Relaxed structures: C2/m Ga2O3(100) on I-42d AgGaTe2(103)

4 cells of Ga2O3(100) on 1 of AgGaTe2(103), with [010] along [010]; the film is strained by +4.0% and −3.2% in the plane and −0.1% along its normal. The learned potential PET-MAD placed the film on the substrate, for up to three pairs of terminations. DFT then relaxed up to 6 Å on each side of the interface, with the rest of the substrate held and the rest of the film rigid, and the same atoms of each slab alone.

The interface (14 Ag, 78 Ga, 96 O and 28 Te atoms), relaxed in r2SCAN+rVV10:
216
Lattice="6.3196 0 0 -3.1598 11.2369 0 0 0 60.48" pbc="T T F"
Te 1.015 3.816 6.776
Te -1.675 10.644 7.369
Ag 2.974 5.353 7.606
Ag 2.562 1.885 8.018
Ga -0.43 9.004 8.763
Te -1.375 6.569 8.899
Ga 0.077 4.318 9.119
Te 4.76 2.287 9.644
Ag 0.312 0.142 9.781
Te 1.521 9.314 10.443
Ag 3.053 7.042 10.908
Te 1.569 4.751 11.259
Ga 3.209 2.735 11.714
Te 1.692 0.626 12.153
Ga 0 9.72 12.577
Te -1.58 7.672 13.061
Ag 0 5.434 13.425
Te 4.628 3.292 13.849
Ag 0 1.149 14.274
Te 1.58 10.149 14.638
Ga 3.16 8.1 15.122
Te 1.692 5.957 15.546
Ga 3.16 3.814 15.97
Te 1.58 1.766 16.455
Ag 0 10.766 16.819
Te -1.692 8.623 17.243
Ag 0 6.48 17.667
Te 4.74 4.243 18.031
Ga 0 2.195 18.515
Te 4.852 0.052 18.94
Ga 3.16 9.146 19.364
Te 1.58 7.097 19.848
Ag 3.16 4.86 20.212
Te 1.468 2.717 20.636
Ag 3.16 0.575 21.061
Te -1.58 9.574 21.425
Ga 0 7.526 21.909
Te -1.468 5.383 22.333
Ga 0 3.24 22.757
Te 4.74 1.192 23.241
Ag 3.16 10.191 23.606
Te 1.468 8.049 24.03
Ag 3.16 5.906 24.454
Te 1.611 3.656 24.808
Ga 3.241 1.661 25.382
Te -1.447 10.751 25.647
Ga 0.021 8.667 26.157
Te -1.448 6.477 26.543
Ag 0.173 4.284 27.078
Te 4.731 2.215 27.505
Ag 2.838 11.025 27.623
Ga 2.845 6.735 28.069
Te 1.385 8.842 28.408
Te 1.809 0.193 29.348
Te 1.759 4.734 29.266
Ga 3.059 2.378 29.621
O 3.57 2.114 31.486
O 3.174 7.43 31.822
Ga 1.393 0.381 31.93
O 0.01 1.786 31.886
O 0.009 7.449 31.868
O 2.985 10.504 31.925
O 0.025 4.982 31.978
O 3.269 5.018 31.956
Ga 4.754 0.607 32.099
Ga -1.528 6.23 32.143
Ga 1.613 6.198 32.059
O 0.029 10.698 32.076
Ga 0.079 3.355 32.836
Ga 3.292 3.421 32.824
Ga -0.001 9.023 32.845
Ga 3.111 8.939 32.863
O 1.699 3.323 33.783
O -1.604 8.987 33.816
O 1.54 0.612 33.873
O 4.823 3.36 33.859
O 1.555 8.94 33.873
O 4.709 0.671 33.983
O 1.632 6.213 33.966
O -1.538 6.251 34.022
Ga -0.009 0.586 34.895
Ga 3.099 0.571 34.875
Ga 0.061 6.196 34.936
Ga 3.194 6.189 34.949
Ga 1.64 3.466 35.766
Ga 4.794 3.485 35.784
O 0.07 4.613 35.814
O 3.208 4.615 35.838
Ga -1.591 9.106 35.772
Ga 1.567 9.124 35.791
O -0.025 10.253 35.81
O 3.152 10.257 35.811
O 0.035 2.102 35.94
O 3.155 2.087 35.937
O 0.02 7.726 35.955
O 3.179 7.729 35.953
O 1.599 3.246 37.743
O 4.759 3.246 37.743
O -1.561 8.864 37.743
O 1.599 8.864 37.743
O 1.6 0.694 37.868
O 4.76 0.694 37.868
Ga 0.02 1.835 37.893
Ga 3.179 1.835 37.893
O -1.56 6.312 37.868
O 1.6 6.312 37.868
Ga 0.02 7.454 37.893
Ga 3.179 7.454 37.893
Ga 1.599 4.755 38.809
Ga 4.759 4.755 38.809
Ga -1.561 10.373 38.809
Ga 1.599 10.373 38.809
O 0.021 2.007 39.82
O 3.181 2.007 39.82
O 0.019 4.73 39.793
O 3.179 4.73 39.793
O 0.021 7.625 39.82
O 3.181 7.625 39.82
O 0.019 10.349 39.793
O 3.179 10.349 39.793
Ga 1.601 1.983 40.804
Ga 4.761 1.983 40.804
Ga -1.559 7.601 40.804
Ga 1.601 7.601 40.804
O 1.599 0.424 41.745
O 4.758 0.424 41.745
Ga 0.019 4.902 41.721
Ga 3.179 4.902 41.721
O -1.561 6.043 41.745
O 1.599 6.043 41.745
Ga 0.019 10.52 41.721
Ga 3.179 10.52 41.721
O 1.6 3.491 41.869
O 4.76 3.491 41.869
O -1.56 9.11 41.869
O 1.6 9.11 41.869
O 0.019 4.656 43.677
O 3.179 4.656 43.677
O 0.019 10.274 43.677
O 3.179 10.274 43.677
O 0.02 2.104 43.802
O 3.18 2.104 43.802
Ga 1.599 3.246 43.827
Ga 4.759 3.246 43.827
O 0.02 7.722 43.802
O 3.18 7.722 43.802
Ga -1.56 8.864 43.827
Ga 1.599 8.864 43.827
Ga 0.019 0.546 44.744
Ga 3.179 0.546 44.744
Ga 0.019 6.165 44.744
Ga 3.179 6.165 44.744
O 1.599 0.522 45.727
O 4.759 0.522 45.727
O -1.561 6.141 45.727
O 1.599 6.141 45.727
O 1.601 3.417 45.755
O 4.761 3.417 45.755
O -1.559 9.035 45.755
O 1.601 9.035 45.755
Ga 0.021 3.393 46.738
Ga 3.181 3.393 46.738
Ga 0.021 9.011 46.738
Ga 3.181 9.011 46.738
Ga 1.599 0.693 47.655
Ga 4.759 0.693 47.655
O 0.019 1.835 47.679
O 3.179 1.835 47.679
Ga -1.561 6.312 47.655
Ga 1.599 6.312 47.655
O 0.019 7.453 47.679
O 3.179 7.453 47.679
O 0.02 4.902 47.804
O 3.18 4.902 47.804
O 0.02 10.52 47.804
O 3.18 10.52 47.804
O 1.599 0.429 49.6
O 4.759 0.429 49.6
O -1.561 6.048 49.6
O 1.599 6.048 49.6
O 1.599 3.538 49.706
O 4.759 3.538 49.706
O -1.561 9.157 49.706
O 1.599 9.157 49.706
Ga 0.019 4.67 49.786
Ga 3.178 4.67 49.786
Ga 0.019 10.289 49.786
Ga 3.178 10.289 49.786
Ga 1.6 1.968 50.6
Ga 4.759 1.968 50.6
Ga -1.56 7.586 50.6
Ga 1.6 7.586 50.6
O 0.019 1.939 51.55
O 3.179 1.939 51.55
O 0.019 7.557 51.55
O 3.179 7.557 51.55
O 0.02 4.791 51.738
O 3.18 4.791 51.738
O 0.02 10.41 51.738
O 3.18 10.41 51.738
Ga 1.6 4.776 52.748
Ga 4.76 4.776 52.748
Ga -1.56 10.395 52.748
Ga 1.6 10.395 52.748
Ga 0.019 1.959 53.437
Ga 3.179 1.959 53.437
Ga 0.019 7.577 53.437
Ga 3.179 7.577 53.437
O 1.602 0.744 53.69
O 4.762 0.744 53.69
O 1.598 3.18 53.67
O 4.758 3.18 53.67
O -1.558 6.362 53.69
O 1.602 6.362 53.69
O -1.561 8.798 53.67
O 1.598 8.798 53.67

The strained slab of C2/m Ga2O3(100) alone (64 Ga and 96 O atoms), relaxed in r2SCAN+rVV10:
160
Lattice="6.3196 0 0 -3.1598 11.2369 0 0 0 35.84" pbc="T T F"
O 0.018 1.811 7.013
O 3.178 1.811 7.013
O 0.018 4.991 7.034
O 3.178 4.99 7.034
O 0.018 7.429 7.013
O 3.178 7.43 7.013
O 0.018 10.609 7.034
O 3.178 10.609 7.034
Ga 1.598 0.595 7.254
Ga 4.758 0.595 7.254
Ga -1.562 6.213 7.254
Ga 1.598 6.213 7.254
Ga 0.018 3.396 7.955
Ga 3.178 3.396 7.955
Ga 0.018 9.014 7.955
Ga 3.178 9.014 7.955
O 1.598 3.38 8.963
O 4.758 3.38 8.963
O -1.562 8.999 8.963
O 1.598 8.999 8.963
O 1.598 0.613 9.139
O 4.758 0.614 9.138
O -1.562 6.232 9.138
O 1.598 6.232 9.138
Ga 0.018 0.585 10.088
Ga 3.178 0.585 10.088
Ga 0.018 6.203 10.088
Ga 3.178 6.204 10.088
Ga 1.598 3.5 10.917
Ga 4.758 3.5 10.917
Ga -1.561 9.118 10.917
Ga 1.598 9.118 10.917
O 0.018 4.634 10.983
O 3.178 4.635 10.983
O 0.018 10.253 10.983
O 3.178 10.253 10.983
O 0.019 2.122 11.09
O 3.178 2.122 11.09
O 0.019 7.74 11.09
O 3.179 7.741 11.09
O 1.599 3.266 12.89
O 4.758 3.266 12.89
O -1.561 8.884 12.89
O 1.599 8.884 12.89
O 1.599 0.713 13.014
O 4.759 0.713 13.014
Ga 0.019 1.855 13.039
Ga 3.179 1.855 13.039
O -1.561 6.332 13.014
O 1.599 6.332 13.014
Ga 0.019 7.474 13.039
Ga 3.179 7.474 13.039
Ga 1.598 4.775 13.956
Ga 4.758 4.775 13.956
Ga -1.562 10.393 13.956
Ga 1.598 10.393 13.956
O 0.018 4.75 14.94
O 3.178 4.75 14.94
O 0.018 10.369 14.94
O 3.178 10.369 14.94
O 0.02 2.026 14.967
O 3.18 2.026 14.967
O 0.02 7.645 14.967
O 3.18 7.645 14.967
Ga 1.6 2.002 15.95
Ga 4.76 2.002 15.95
Ga -1.56 7.621 15.95
Ga 1.6 7.621 15.95
O 1.598 0.444 16.891
O 4.758 0.444 16.891
Ga 0.018 4.921 16.867
Ga 3.178 4.921 16.867
O -1.562 6.063 16.891
O 1.598 6.063 16.891
Ga 0.018 10.54 16.867
Ga 3.178 10.54 16.867
O 1.6 3.511 17.016
O 4.759 3.511 17.016
O -1.56 9.13 17.016
O 1.6 9.13 17.016
O 0.019 4.676 18.824
O 3.179 4.676 18.824
O 0.019 10.294 18.824
O 3.179 10.294 18.824
O 0.019 2.124 18.948
O 3.179 2.124 18.948
O 0.019 7.742 18.948
O 3.179 7.742 18.948
Ga 1.599 3.266 18.973
Ga 4.759 3.266 18.973
Ga -1.561 8.884 18.973
Ga 1.599 8.884 18.973
Ga 0.018 0.566 19.89
Ga 3.178 0.566 19.89
Ga 0.018 6.185 19.89
Ga 3.178 6.185 19.89
O 1.598 0.542 20.874
O 4.758 0.542 20.874
O 1.6 3.437 20.901
O 4.76 3.437 20.901
O -1.561 6.16 20.874
O 1.598 6.16 20.874
O -1.56 9.055 20.901
O 1.6 9.055 20.901
Ga 0.02 3.413 21.884
Ga 3.18 3.413 21.884
Ga 0.02 9.031 21.884
Ga 3.18 9.031 21.884
Ga 1.598 0.713 22.802
Ga 4.758 0.713 22.802
O 0.018 1.855 22.825
O 3.178 1.855 22.825
Ga -1.562 6.332 22.802
Ga 1.598 6.332 22.802
O 0.018 7.473 22.825
O 3.178 7.473 22.825
O 0.02 4.922 22.95
O 3.179 4.922 22.95
O 0.02 10.54 22.95
O 3.18 10.54 22.95
O 1.598 0.449 24.747
O 4.758 0.449 24.747
O -1.561 6.068 24.747
O 1.598 6.068 24.747
O 1.599 3.558 24.852
O 4.758 3.558 24.852
Ga 0.018 4.69 24.932
Ga 3.178 4.69 24.932
O -1.561 9.177 24.852
O 1.599 9.177 24.852
Ga 0.018 10.309 24.932
Ga 3.178 10.309 24.932
Ga 1.599 1.988 25.746
Ga 4.759 1.988 25.746
Ga -1.561 7.606 25.746
Ga 1.599 7.606 25.746
O 0.019 1.959 26.697
O 3.179 1.959 26.697
O 0.019 7.577 26.697
O 3.178 7.577 26.697
O 0.019 4.811 26.884
O 3.179 4.811 26.884
O 0.019 10.43 26.884
O 3.179 10.43 26.884
Ga 1.599 4.796 27.895
Ga 4.759 4.796 27.895
Ga -1.56 10.415 27.895
Ga 1.599 10.415 27.895
Ga 0.018 1.979 28.584
Ga 3.178 1.979 28.584
Ga 0.018 7.597 28.584
Ga 3.178 7.597 28.584
O 1.601 0.764 28.836
O 4.761 0.764 28.836
O 1.598 3.2 28.816
O 4.757 3.2 28.816
O -1.558 6.382 28.836
O 1.601 6.382 28.836
O -1.562 8.818 28.816
O 1.598 8.818 28.816

The interface (14 Ag, 78 Ga, 96 O and 28 Te atoms), relaxed in r2SCAN+rVV10:
216
Lattice="6.3196 0 0 -3.1598 11.2369 0 0 0 61.44" pbc="T T F"
Te 4.617 5.268 6.864
Te 4.864 1.165 7.844
Ga -0.509 3.585 8.191
Te 1.492 8.269 8.913
Ag 3.329 6.118 9.136
Ga 2.787 10.475 9.168
Te 1.505 3.96 9.793
Ag 3.229 1.78 10.046
Te -1.46 10.763 10.653
Ga 0.016 8.566 11.064
Te -1.511 6.491 11.478
Ga 0.024 4.383 11.921
Te 4.727 2.345 12.363
Ag 0 0.103 12.768
Te 1.468 9.197 13.192
Ag 3.16 7.055 13.616
Te 1.58 4.817 13.98
Ga 3.16 2.769 14.465
Te 1.692 0.626 14.889
Ga 0 9.72 15.313
Te -1.58 7.672 15.797
Ag 0 5.434 16.161
Te 4.628 3.292 16.585
Ag 0 1.149 17.01
Te 1.58 10.149 17.374
Ga 3.16 8.1 17.858
Te 1.692 5.957 18.282
Ga 3.16 3.814 18.706
Te 1.58 1.766 19.191
Ag 0 10.766 19.555
Te -1.692 8.623 19.979
Ag 0 6.48 20.403
Te 4.74 4.243 20.767
Ga 0 2.195 21.252
Te 4.852 0.052 21.676
Ga 3.16 9.146 22.1
Te 1.58 7.097 22.584
Ag 3.16 4.86 22.948
Te 1.468 2.717 23.372
Ag 3.16 0.575 23.797
Te -1.58 9.574 24.161
Ga 0 7.526 24.645
Te -1.468 5.383 25.069
Ga 0.053 3.269 25.531
Te 4.732 1.237 25.949
Ag 3.078 10.198 26.321
Te 1.524 7.934 26.771
Ag 3.505 5.852 27.43
Te 1.636 3.74 27.583
Ga 3.195 1.634 28.06
Ga -0.4 8.393 28.428
Te -1.487 10.725 28.434
Ag -0.514 4.451 29.181
Te -1.733 6.781 29.791
Te 4.653 2.147 30.079
Ag 0.153 0.124 30.5
O 6.01 0.525 32.718
O 2.744 0.578 32.733
O 2.781 6.205 32.744
O -0.347 8.653 32.735
O 2.792 8.661 32.725
O -0.34 3.015 32.822
O 2.724 3.058 32.813
O -0.342 6.194 32.772
Ga 4.309 1.843 32.861
Ga -1.938 7.421 32.926
Ga 1.217 1.826 33.026
Ga 1.219 7.422 32.983
Ga -0.364 4.619 33.726
Ga 2.777 4.645 33.725
Ga -0.365 10.238 33.684
Ga 2.804 10.207 33.731
O 4.366 4.644 34.705
O 1.207 4.655 34.735
O -1.933 10.237 34.709
O 1.213 10.252 34.695
O 4.363 1.767 34.789
O -1.943 7.409 34.83
O 1.202 1.761 34.894
O 1.224 7.418 34.864
Ga -0.402 1.807 35.795
Ga 2.808 1.806 35.796
Ga -0.368 7.427 35.802
Ga 2.809 7.427 35.811
O -0.383 3.372 36.705
O 2.798 3.37 36.707
Ga 1.208 4.499 36.663
Ga 4.368 4.518 36.656
O -0.363 8.991 36.713
O 2.801 8.999 36.706
Ga -1.938 10.133 36.656
Ga 1.214 10.13 36.654
O 2.803 0.276 36.818
O 5.939 0.276 36.816
O -0.371 5.897 36.821
O 2.8 5.895 36.822
O 1.212 4.754 38.621
O 4.372 4.754 38.621
O -1.948 10.372 38.621
O 1.212 10.372 38.621
O 1.213 1.687 38.745
O 4.372 1.687 38.745
O -1.947 7.306 38.745
O 1.213 7.306 38.745
Ga 2.792 0.545 38.77
Ga 5.952 0.545 38.77
Ga -0.368 6.164 38.77
Ga 2.792 6.164 38.77
Ga 1.212 3.245 39.687
Ga 4.372 3.245 39.687
Ga -1.948 8.863 39.687
Ga 1.212 8.863 39.687
O 2.793 0.374 40.698
O 5.953 0.374 40.698
O -0.368 3.269 40.67
O 2.792 3.269 40.67
O -0.366 5.993 40.698
O 2.794 5.993 40.698
O -0.368 8.887 40.67
O 2.792 8.887 40.67
Ga 1.214 0.398 41.681
Ga 4.373 0.398 41.681
Ga 1.214 6.017 41.681
Ga 4.373 6.017 41.681
O 1.212 1.956 42.622
O 4.371 1.956 42.622
Ga -0.368 3.098 42.598
Ga 2.791 3.098 42.598
O -1.948 7.575 42.622
O 1.212 7.575 42.622
Ga -0.368 8.716 42.598
Ga 2.791 8.716 42.598
O 1.213 4.508 42.747
O 4.373 4.508 42.747
O -1.947 10.126 42.747
O 1.213 10.126 42.747
O -0.368 3.343 44.555
O 2.792 3.343 44.555
O -0.368 8.962 44.555
O 2.792 8.962 44.555
O 2.792 0.277 44.679
O 5.952 0.277 44.679
Ga 1.212 4.754 44.704
Ga 4.372 4.754 44.704
O -0.367 5.896 44.679
O 2.792 5.896 44.679
Ga -1.948 10.372 44.704
Ga 1.212 10.372 44.704
Ga -0.368 1.834 45.621
Ga 2.792 1.834 45.621
Ga -0.368 7.453 45.621
Ga 2.792 7.453 45.621
O 1.212 1.859 46.605
O 4.372 1.859 46.605
O 1.214 4.582 46.632
O 4.373 4.582 46.632
O -1.948 7.477 46.605
O 1.212 7.477 46.605
O -1.946 10.201 46.632
O 1.214 10.201 46.632
Ga -0.366 4.606 47.615
Ga 2.794 4.606 47.615
Ga -0.366 10.225 47.615
Ga 2.794 10.225 47.615
Ga 1.211 1.688 48.532
Ga 4.371 1.688 48.532
Ga -1.948 7.306 48.532
Ga 1.211 7.306 48.532
O 2.791 0.546 48.556
O 5.951 0.546 48.556
O -0.368 6.165 48.556
O 2.791 6.165 48.556
O -0.367 3.098 48.681
O 2.793 3.098 48.681
O -0.367 8.716 48.681
O 2.793 8.716 48.681
O 1.212 1.952 50.478
O 4.372 1.952 50.478
O -1.948 7.57 50.478
O 1.212 7.57 50.478
O 1.212 4.461 50.583
O 4.372 4.461 50.583
O -1.948 10.079 50.583
O 1.212 10.079 50.583
Ga -0.369 3.329 50.663
Ga 2.791 3.329 50.663
Ga -0.369 8.947 50.663
Ga 2.791 8.947 50.663
Ga 1.212 0.413 51.477
Ga 4.372 0.413 51.477
Ga 1.212 6.032 51.477
Ga 4.372 6.032 51.477
O 2.792 0.442 52.428
O 5.952 0.442 52.428
O -0.368 6.061 52.428
O 2.792 6.061 52.428
O -0.367 3.208 52.616
O 2.792 3.208 52.616
O -0.367 8.826 52.616
O 2.792 8.826 52.616
Ga 1.213 3.223 53.626
Ga 4.373 3.223 53.626
Ga -1.947 8.842 53.626
Ga 1.213 8.842 53.626
Ga 2.792 0.422 54.315
Ga 5.952 0.422 54.315
Ga -0.368 6.041 54.315
Ga 2.792 6.041 54.315
O 1.211 4.82 54.547
O 4.371 4.82 54.547
O -1.949 10.438 54.547
O 1.211 10.438 54.547
O 1.215 1.637 54.567
O 4.375 1.637 54.567
O -1.945 7.255 54.567
O 1.215 7.255 54.567
